Relaxed surfaces of BaCl2 (Pnma)

Miller indices refer to the conventional cell with roughly a = 7.8 Å, b = 4.7 Å, c = 9.4 Å. A slab's termination, or an adsorbate's site, needn't be the most stable one. Unless it was free, the lattice is the bulk crystal's, which may come from another functional.

A (111) slab (12 Ba and 24 Cl atoms), relaxed in r2SCAN+rVV10:
36
Lattice="9.1289 0 0 2.4236 10.2494 0 0 0 27.1989" pbc="T T F"
Cl 1.875 7.594 8.302
Cl 0.936 2.063 8.471
Cl 3.402 4.512 8.664
Ba 8.001 0.058 9.497
Ba 9.603 4.94 9.473
Cl 6.6 2.769 9.812
Cl 7.461 9.408 10.033
Ba 3.524 1.889 10.309
Ba 4.352 6.887 10.341
Cl 3.967 9.831 11.012
Cl 7.239 6.015 11.192
Cl 10.631 6.893 11.661
Cl 4.129 4.377 11.994
Cl 0.845 3.165 12.178
Cl 7.57 0.419 12.426
Ba 6.88 3.392 12.95
Ba 8.017 8.409 13.106
Cl 4.145 1.042 13.426
Cl 4.984 7.622 13.772
Ba 1.112 0.255 14.093
Ba 2.249 5.271 14.249
Cl 10.688 8.245 14.773
Cl 8.284 5.499 15.021
Cl 5 4.287 15.205
Cl 7.627 1.771 15.537
Cl 1.89 2.649 16.006
Cl 7.585 9.083 16.186
Ba 4.777 1.777 16.857
Ba 5.605 6.775 16.89
Cl 4.092 9.506 17.166
Cl 2.529 5.894 17.387
Ba 8.654 3.724 17.726
Ba 10.257 8.606 17.702
Cl 5.726 4.152 18.535
Cl 8.193 6.601 18.728
Cl 7.254 1.07 18.897

A (011) slab (12 Ba and 24 Cl atoms), relaxed in r2SCAN+rVV10:
36
Lattice="7.8238 0 0 0 10.5321 0 0 0 27.766" pbc="T T F"
Cl 3.297 0.212 8.115
Cl 0.615 5.478 8.115
Cl 6.533 2.418 8.72
Cl 5.202 7.684 8.72
Ba 1.748 2.658 9.239
Ba 2.164 7.924 9.239
Ba 6.128 5.116 10.143
Ba 5.607 10.382 10.143
Cl 3.068 5.212 10.389
Cl 0.844 10.478 10.389
Cl 3.922 2.007 11.564
Cl 7.814 7.273 11.564
Cl 0.25 3.338 12.056
Cl 3.662 8.604 12.056
Cl 6.585 0.111 13.078
Cl 5.15 5.377 13.078
Ba 1.84 0.439 13.325
Ba 2.072 5.705 13.325
Ba 5.751 2.727 14.441
Ba 5.984 7.993 14.441
Cl 2.674 3.055 14.688
Cl 1.238 8.321 14.688
Cl 7.574 5.093 15.71
Cl 4.162 10.359 15.71
Cl 0.01 1.158 16.202
Cl 3.902 6.424 16.202
Cl 4.755 3.219 17.377
Cl 6.98 8.485 17.377
Ba 1.695 3.315 17.623
Ba 2.216 8.581 17.623
Ba 5.66 0.508 18.527
Ba 6.076 5.774 18.527
Cl 2.621 0.748 19.046
Cl 1.29 6.014 19.046
Cl 7.209 2.953 19.651
Cl 4.526 8.219 19.651

A (102) slab (12 Ba and 24 Cl atoms), relaxed in r2SCAN+rVV10:
36
Lattice="4.7037 0 0 0 18.2659 0 0 0 27.8569" pbc="T T F"
Cl 3.528 12.284 8.038
Cl 1.176 5.25 8.579
Cl 1.176 15.773 8.567
Cl 1.176 1.409 9.108
Ba 3.528 3.524 9.748
Ba 1.176 12.939 9.708
Ba 3.528 17.242 9.897
Ba 1.176 7.936 10.184
Cl 3.528 9.874 10.668
Cl 3.528 6.296 11.048
Cl 3.528 14.376 11.484
Cl 3.528 1.387 11.903
Cl 1.176 17.033 11.922
Cl 1.176 4.018 12.404
Cl 1.176 11.827 12.677
Cl 1.176 8.028 13.235
Ba 1.176 1.163 13.832
Ba 3.528 10.248 13.929
Ba 1.176 14.72 13.928
Ba 3.528 5.54 14.025
Cl 3.528 16.94 14.621
Cl 3.528 13.141 15.18
Cl 3.528 2.684 15.453
Cl 3.528 7.935 15.935
Cl 1.176 5.316 15.954
Cl 1.176 10.592 16.373
Cl 1.176 0.407 16.809
Cl 1.176 15.094 17.189
Ba 3.528 17.032 17.673
Ba 1.176 7.726 17.96
Ba 1.176 3.178 18.109
Ba 3.528 12.029 18.149
Cl 3.528 5.293 18.748
Cl 3.528 1.452 19.277
Cl 3.528 9.195 19.29
Cl 1.176 12.684 19.819

A (001) slab (8 Ba and 16 Cl atoms), relaxed in r2SCAN+rVV10:
24
Lattice="4.7037 0 0 0 7.8238 0 0 0 33.1698" pbc="T T F"
Cl 1.176 4.024 7.941
Cl 3.528 1.074 8.634
Ba 3.528 5.813 8.634
Cl 1.176 6.755 10.268
Ba 1.176 1.991 10.456
Cl 3.528 4.108 11.175
Cl 3.528 0.157 12.633
Ba 1.176 5.852 13.184
Cl 1.176 2.726 13.491
Cl 3.528 4.979 14.918
Ba 3.528 1.896 15.3
Cl 1.176 7.551 15.872
Cl 1.176 3.64 17.297
Ba 3.528 5.808 17.87
Cl 3.528 1.068 18.252
Cl 1.176 6.638 19.679
Ba 1.176 1.94 19.986
Cl 3.528 4.068 20.537
Cl 3.528 0.196 21.995
Ba 1.176 5.903 22.713
Cl 1.176 2.843 22.902
Ba 3.528 1.901 24.536
Cl 3.528 4.986 24.536
Cl 1.176 0.112 25.229

A (310) slab (20 Ba and 40 Cl atoms), relaxed in r2SCAN+rVV10 with the first 22 atoms held:
60
Lattice="9.4233 0 0 0 16.1349 0 0 0 27.9264" pbc="T T F"
Cl 6.329 1.144 12.044
Cl 8.777 14.562 12.095
Cl 4.065 11.698 12.41
Cl 1.617 8.98 12.462
Ba 3.586 6.085 12.832
Ba 5.837 14.163 12.813
Cl 5.358 8.551 13.235
Cl 7.806 11.269 13.184
Cl 3.094 2.969 13.602
Cl 0.647 5.687 13.551
Ba 1.125 0.075 13.973
Ba 8.298 8.153 13.954
Cl 6.329 5.258 14.324
Cl 8.777 2.54 14.376
Cl 1.617 13.094 14.742
Cl 4.065 15.811 14.691
Ba 5.837 2.142 15.094
Ba 3.586 10.199 15.113
Cl 5.358 12.665 15.516
Cl 7.806 15.382 15.465
Cl 0.647 9.801 15.831
Cl 3.094 7.083 15.883
Cl 1.787 0.618 8.167
Cl 5.476 0.495 8.479
Ba 3.503 14.197 8.56
Cl 0.579 13.485 8.797
Cl 3.133 11.048 9.126
Ba 8.354 15.892 9.427
Cl 8.743 10.318 9.543
Ba 1.211 7.985 9.642
Cl 6.218 13.301 9.819
Cl 4.123 7.613 10.02
Cl 1.561 4.95 10.259
Ba 3.481 2.05 10.443
Ba 5.845 10.065 10.563
Cl 5.325 4.395 10.795
Cl 7.932 7.208 10.995
Cl 0.501 1.653 11.242
Cl 3.033 15.078 11.417
Ba 1.057 12.034 11.522
Ba 8.191 4.143 11.762
Ba 1.232 4.085 16.165
Ba 8.366 12.328 16.405
Cl 6.39 9.284 16.509
Cl 8.923 6.574 16.684
Cl 1.492 1.019 16.932
Cl 4.098 3.833 17.131
Ba 3.578 14.298 17.363
Ba 5.943 6.177 17.483
Cl 7.862 3.277 17.667
Cl 5.3 0.615 17.906
Cl 3.205 11.061 18.108
Ba 8.213 0.242 18.284
Cl 0.68 14.044 18.383
Ba 1.069 8.471 18.499
Cl 6.29 13.314 18.8
Cl 8.844 10.877 19.13
Cl 3.947 7.732 19.448
Ba 5.92 10.165 19.366
Cl 7.637 7.609 19.76

A (100) slab (8 Ba and 16 Cl atoms), relaxed in r2SCAN+rVV10:
24
Lattice="4.7037 0 0 0 9.4233 0 0 0 30.9695" pbc="T T F"
Cl 3.528 7.735 8.216
Cl 3.528 3.965 8.513
Ba 1.176 5.936 9.418
Ba 3.528 1.136 9.73
Cl 1.176 8.872 10.513
Cl 1.176 3.11 11.234
Cl 3.528 6.324 11.779
Cl 3.528 0.676 12.76
Ba 3.528 3.638 13.487
Ba 1.176 8.28 13.557
Cl 1.176 5.35 14.376
Cl 1.176 1.63 15.252
Cl 3.528 7.793 15.718
Cl 3.528 4.073 16.593
Ba 3.528 1.144 17.413
Ba 1.176 5.786 17.483
Cl 1.176 8.747 18.21
Cl 1.176 3.099 19.19
Cl 3.528 6.313 19.735
Cl 3.528 0.551 20.456
Ba 1.176 8.287 21.24
Ba 3.528 3.488 21.552
Cl 1.176 5.459 22.457
Cl 1.176 1.689 22.754

A (212) slab (20 Ba and 40 Cl atoms), relaxed in r2SCAN+rVV10 with the first 22 atoms held:
60
Lattice="12.2479 0 0 4.9977 11.1684 0 0 0 28.5464" pbc="T T F"
Cl 6.213 8.44 11.991
Cl 8.588 11.144 12.129
Cl 10.901 5.527 12.18
Cl 7.226 5.051 12.924
Ba 9 7.769 13.041
Ba 13.244 10.606 12.97
Cl 10.02 2.155 13.087
Cl 6.344 1.679 13.831
Cl 13.655 7.231 13.882
Cl 16.03 9.934 14.02
Ba 12.638 4.175 14.295
Ba 4.607 6.994 14.252
Cl 1.215 1.234 14.527
Cl 3.591 3.938 14.665
Cl 10.901 9.489 14.716
Ba 8.246 3.4 15.506
Cl 7.226 9.013 15.459
Ba 4.002 0.562 15.576
Cl 10.02 6.117 15.622
Cl 8.657 0.024 16.417
Cl 6.344 5.641 16.366
Cl 11.033 2.728 16.555
Cl 2.774 5.736 8.198
Ba 13.435 2.992 8.325
Cl 3.972 1.973 8.644
Cl 11.397 5.167 8.641
Cl 6.448 10.452 8.855
Cl 6.378 4.528 9.234
Ba 5.374 7.379 9.332
Cl 10.977 1.628 9.401
Ba 9.498 10.299 9.4
Cl 8.551 7.381 9.731
Ba 9.083 3.841 10.402
Cl 7.134 1.133 10.461
Ba 13.344 6.633 10.623
Cl 15.161 9.233 10.573
Cl 11.406 8.876 11.216
Cl 1.517 3.246 11.349
Ba 4.841 3.007 11.52
Cl 3.884 5.873 11.553
Ba 0.254 0.188 11.707
Ba 16.991 10.98 16.839
Cl 13.361 5.295 16.993
Ba 12.404 8.162 17.027
Cl 15.728 7.922 17.197
Cl 5.84 2.293 17.33
Ba 3.902 4.536 17.924
Cl 2.084 1.935 17.973
Ba 8.163 7.328 18.144
Cl 10.111 10.035 18.086
Cl 8.694 3.787 18.816
Ba 7.748 0.87 19.147
Cl 6.269 9.54 19.145
Ba 11.872 3.789 19.215
Cl 10.868 6.641 19.312
Cl 10.798 0.716 19.692
Cl 5.848 6.001 19.905
Cl 13.273 9.196 19.903
Ba 3.811 8.176 20.222
Cl 14.471 5.432 20.348

A (203) slab (20 Ba and 40 Cl atoms), relaxed in r2SCAN+rVV10:
60
Lattice="4.7037 0 0 0 30.1015 0 0 0 30.8678" pbc="T T F"
Cl 1.176 28.475 7.76
Cl 1.176 1.88 9.124
Cl 1.176 5.68 9.17
Ba 3.528 29.482 9.247
Cl 3.528 12.772 9.595
Ba 3.528 3.798 10.102
Cl 1.176 16.157 10.626
Ba 1.176 8.111 11.1
Ba 1.176 13.185 11.335
Cl 1.176 28.543 11.383
Cl 1.176 19.954 11.744
Cl 1.176 23.774 11.669
Cl 3.528 1.206 11.797
Cl 3.528 6.357 11.756
Cl 3.528 9.961 11.832
Ba 3.528 17.433 12.143
Cl 1.176 3.802 12.713
Ba 3.528 21.98 12.655
Cl 3.528 14.362 13.303
Ba 1.176 26.295 13.434
Ba 1.176 0.727 13.672
Cl 1.176 7.765 14.126
Cl 1.176 11.634 14.101
Cl 1.176 16.942 14.118
Cl 3.528 28.311 14.243
Cl 3.528 24.613 14.291
Cl 3.528 19.557 14.469
Ba 3.528 5.131 14.55
Ba 3.528 9.865 15.115
Cl 1.176 22.14 15.387
Cl 3.528 2.062 15.481
Ba 1.176 14.337 15.753
Ba 1.176 19.07 16.318
Cl 1.176 4.645 16.399
Cl 1.176 25.992 16.625
Cl 1.176 29.69 16.577
Cl 3.528 16.436 16.742
Cl 3.528 7.26 16.75
Cl 3.528 12.568 16.767
Ba 3.528 23.475 17.196
Ba 3.528 28.008 17.433
Cl 1.176 9.839 17.565
Ba 1.176 2.222 18.213
Cl 3.528 20.4 18.155
Ba 1.176 6.769 18.725
Cl 1.176 14.24 19.036
Cl 3.528 4.247 19.124
Cl 1.176 17.845 19.111
Cl 1.176 22.995 19.071
Cl 3.528 0.428 19.199
Ba 3.528 11.016 19.533
Cl 3.528 25.759 19.485
Ba 3.528 16.09 19.767
Cl 3.528 8.044 20.242
Ba 1.176 20.404 20.766
Cl 1.176 11.43 21.273
Ba 1.176 24.821 21.621
Cl 3.528 18.522 21.697
Cl 3.528 22.322 21.743
Cl 3.528 25.828 23.108

A (203) slab (32 Ba and 64 Cl atoms), relaxed in r2SCAN+rVV10:
96
Lattice="4.7037 0 0 0 30.1015 0 0 0 38.2155" pbc="T T F"
Cl 1.176 28.532 7.816
Cl 1.176 1.905 9.226
Cl 1.176 5.673 9.249
Ba 3.528 29.51 9.325
Cl 3.528 12.689 9.55
Ba 3.528 3.799 10.209
Cl 1.176 16.154 10.554
Ba 1.176 8.101 11.136
Ba 1.176 13.195 11.267
Cl 1.176 28.583 11.432
Cl 1.176 23.75 11.624
Cl 1.176 19.905 11.672
Cl 3.528 6.364 11.849
Cl 3.528 9.937 11.823
Cl 3.528 1.227 11.899
Ba 3.528 17.433 12.082
Ba 3.528 21.936 12.58
Cl 1.176 3.832 12.844
Cl 3.528 14.363 13.221
Ba 1.176 26.292 13.433
Ba 1.176 0.722 13.775
Cl 1.176 11.62 14.031
Cl 1.176 16.925 14.055
Cl 1.176 7.78 14.197
Cl 3.528 24.575 14.188
Cl 3.528 28.301 14.3
Cl 3.528 19.514 14.444
Ba 3.528 5.178 14.655
Ba 3.528 9.883 15.065
Cl 1.176 22.054 15.26
Cl 3.528 2.151 15.583
Ba 1.176 14.361 15.695
Ba 1.176 18.969 16.313
Cl 1.176 4.786 16.533
Cl 3.528 12.572 16.578
Cl 1.176 25.934 16.571
Cl 1.176 29.704 16.633
Cl 3.528 16.369 16.776
Cl 3.528 7.382 16.888
Ba 3.528 23.359 17.013
Ba 3.528 27.963 17.543
Cl 1.176 9.979 17.665
Cl 3.528 20.341 18.114
Ba 1.176 2.294 18.267
Ba 1.176 6.913 18.811
Cl 1.176 13.97 18.949
Cl 1.176 22.926 18.916
Cl 3.528 0.542 19.088
Cl 1.176 17.76 19.128
Cl 3.528 4.332 19.266
Cl 3.528 25.477 19.299
Ba 3.528 11.388 19.405
Ba 3.528 16.008 19.948
Cl 1.176 28.062 20.102
Cl 3.528 8.322 20.55
Ba 1.176 20.44 20.672
Ba 1.176 25.044 21.202
Cl 1.176 10.919 21.328
Cl 1.176 1.933 21.44
Cl 1.176 5.729 21.638
Cl 3.528 18.699 21.582
Cl 3.528 22.469 21.644
Cl 3.528 13.516 21.683
Ba 3.528 29.434 21.902
Ba 3.528 3.941 22.52
Cl 1.176 16.151 22.632
Cl 3.528 26.349 22.955
Ba 1.176 8.419 23.151
Ba 1.176 13.123 23.56
Cl 1.176 28.889 23.772
Cl 1.176 20.102 23.916
Cl 3.528 10.521 24.019
Cl 1.176 23.828 24.028
Cl 3.528 1.377 24.161
Cl 3.528 6.682 24.184
Ba 3.528 17.58 24.441
Ba 3.528 22.111 24.783
Cl 1.176 3.939 24.995
Cl 3.528 14.469 25.372
Ba 1.176 26.466 25.636
Ba 1.176 0.869 26.133
Cl 1.176 17.074 26.316
Cl 1.176 8.364 26.393
Cl 1.176 11.937 26.366
Cl 3.528 28.498 26.543
Cl 3.528 24.653 26.592
Cl 3.528 19.819 26.783
Ba 3.528 5.106 26.948
Ba 3.528 10.201 27.08
Cl 3.528 2.147 27.662
Ba 1.176 14.503 28.006
Cl 1.176 5.612 28.665
Ba 1.176 18.893 28.89
Cl 3.528 12.629 28.966
Cl 3.528 16.396 28.989
Cl 3.528 19.871 30.4

A (112) slab (16 Ba and 32 Cl atoms), relaxed in r2SCAN+rVV10:
48
Lattice="9.1289 0 0 -4.2816 12.4017 0 0 0 26.5977" pbc="T T F"
Cl 3.149 5.375 7.601
Cl -0.103 9.418 8.24
Ba 1.22 3.158 8.315
Ba 0.619 12.306 8.317
Cl 7.352 2.183 8.376
Cl 5.419 7.887 8.582
Cl 3.206 10.905 8.661
Cl -2.525 12.383 8.786
Cl -0.169 5.651 9.318
Ba 5.835 4.961 9.421
Ba 2.44 7.938 9.369
Cl 3.983 2.535 9.456
Ba -2.168 9.606 10.547
Ba 8.136 0.369 11.069
Cl 0.905 2.753 11.211
Cl 0.77 11.981 11.356
Cl 3.216 5.546 11.548
Cl 6.616 6.795 11.712
Cl 0.51 8.37 11.738
Cl 3.95 9.483 11.872
Cl 6.589 3.166 11.96
Cl -2.592 12.042 12.516
Ba 3.609 2.189 12.56
Ba 0.125 5.372 12.569
Ba 4.723 7.03 14.029
Ba 1.238 10.213 14.037
Cl 7.44 0.359 14.082
Cl -1.742 9.235 14.638
Cl 0.897 2.919 14.725
Cl 4.337 4.032 14.86
Cl -1.768 5.607 14.885
Cl 1.631 6.856 15.05
Cl 4.077 0.42 15.242
Cl 3.942 9.649 15.387
Ba -3.289 12.033 15.528
Ba 7.016 2.796 16.051
Cl 0.865 9.867 17.142
Ba 2.408 4.463 17.229
Ba -0.987 7.441 17.176
Cl 5.016 6.751 17.28
Cl 7.372 0.019 17.812
Cl 1.641 1.497 17.936
Cl -0.571 4.515 18.016
Cl -2.505 10.219 18.222
Ba 4.229 0.095 18.281
Ba 3.627 9.243 18.282
Cl 4.95 2.984 18.358
Cl 1.699 7.027 18.997

A (101) slab (8 Ba and 16 Cl atoms), relaxed in r2SCAN+rVV10:
24
Lattice="4.7037 0 0 0 12.2479 0 0 0 30.2731" pbc="T T F"
Cl 1.176 11.602 7.954
Ba 3.528 0.022 9.615
Cl 1.176 2.469 10.071
Cl 1.176 6.134 10.805
Ba 3.528 4.159 11.417
Cl 1.176 10.893 11.505
Cl 3.528 1.269 12.508
Ba 1.176 8.24 13.019
Cl 3.528 6.399 13.537
Cl 1.176 3.643 13.993
Ba 1.176 0.397 14.204
Cl 3.528 10.031 14.211
Ba 3.528 4.601 16.069
Cl 1.176 7.214 16.062
Cl 3.528 1.354 16.28
Cl 1.176 10.847 16.736
Ba 3.528 9.006 17.254
Cl 1.176 3.729 17.765
Cl 3.528 6.353 18.768
Ba 1.176 0.839 18.856
Cl 3.528 11.112 19.468
Cl 3.528 2.528 20.202
Ba 1.176 4.976 20.658
Cl 3.528 5.643 22.319

A (102) slab (12 Ba and 24 Cl atoms), relaxed in r2SCAN+rVV10:
36
Lattice="4.7037 0 0 0 18.2659 0 0 0 27.9606" pbc="T T F"
Cl 1.176 3.619 8.032
Cl 1.176 8.717 8.669
Cl 1.176 16.716 8.676
Cl 1.176 12.824 9.183
Ba 1.176 5.863 9.932
Ba 3.528 10.434 9.91
Ba 3.528 15.091 9.88
Ba 1.176 1.375 10.005
Cl 3.528 3.49 10.782
Cl 3.528 17.993 11.041
Cl 3.528 7.477 11.363
Cl 1.176 10.257 11.932
Cl 3.528 12.856 11.974
Cl 1.176 15.557 12.464
Cl 1.176 5.143 12.878
Cl 1.176 1.396 13.231
Ba 1.176 12.658 13.928
Ba 3.528 3.516 13.963
Ba 1.176 8.048 13.997
Ba 3.528 17.172 14.033
Cl 3.528 10.167 14.73
Cl 3.528 6.421 15.083
Cl 3.528 14.273 15.496
Cl 3.528 1.307 16.028
Cl 1.176 16.974 15.986
Cl 1.176 4.087 16.598
Cl 1.176 11.837 16.92
Cl 1.176 8.074 17.178
Ba 3.528 5.701 18.029
Ba 3.528 10.189 17.955
Ba 1.176 1.129 18.051
Ba 1.176 14.739 18.081
Cl 3.528 17.005 18.777
Cl 3.528 2.847 19.291
Cl 3.528 13.114 19.285
Cl 3.528 7.945 19.929

A (103) slab (16 Ba and 32 Cl atoms), relaxed in r2SCAN+rVV10 with the first 19 atoms held:
48
Lattice="4.7037 0 0 0 25.2923 0 0 0 28.6598" pbc="T T F"
Cl 3.528 13.448 12.015
Ba 3.528 5.855 12.134
Ba 1.176 1.406 12.773
Cl 1.176 19.105 12.892
Ba 1.176 22.151 13.6
Cl 3.528 8.544 13.73
Cl 1.176 11.271 13.779
Cl 1.176 15.452 13.866
Cl 3.528 3.249 14.044
Cl 3.528 24.361 13.957
Cl 1.176 5.977 14.092
Ba 3.528 17.662 14.223
Cl 3.528 20.709 14.93
Ba 3.528 13.115 15.049
Ba 1.176 8.666 15.688
Cl 1.176 1.073 15.807
Ba 1.176 4.119 16.515
Cl 3.528 15.805 16.645
Cl 1.176 22.712 16.781
Cl 3.528 18.97 8.067
Cl 1.176 22.35 8.137
Ba 3.528 23.822 9.399
Ba 1.176 19.638 9.736
Cl 1.176 11.935 9.83
Cl 3.528 1.258 10.707
Cl 1.176 8.248 10.946
Ba 1.176 14.856 10.866
Cl 3.528 16.902 10.975
Cl 1.176 4.148 11.127
Cl 3.528 21.318 11.228
Ba 3.528 10.39 11.306
Cl 1.176 24.022 11.267
Cl 1.176 18.438 16.606
Cl 3.528 6.392 16.803
Cl 3.528 10.513 16.949
Ba 3.528 24.896 16.943
Cl 1.176 13.21 16.996
Cl 3.528 2.549 17.912
Ba 3.528 20.144 18.109
Cl 1.176 8.483 18.708
Ba 1.176 15.904 18.663
Ba 1.176 11.43 19.48
Cl 1.176 5.061 19.665
Cl 3.528 17.547 19.739
Ba 3.528 6.963 19.819
Cl 3.528 13.606 19.787
Cl 1.176 20.905 19.763
Cl 3.528 9.917 20.942
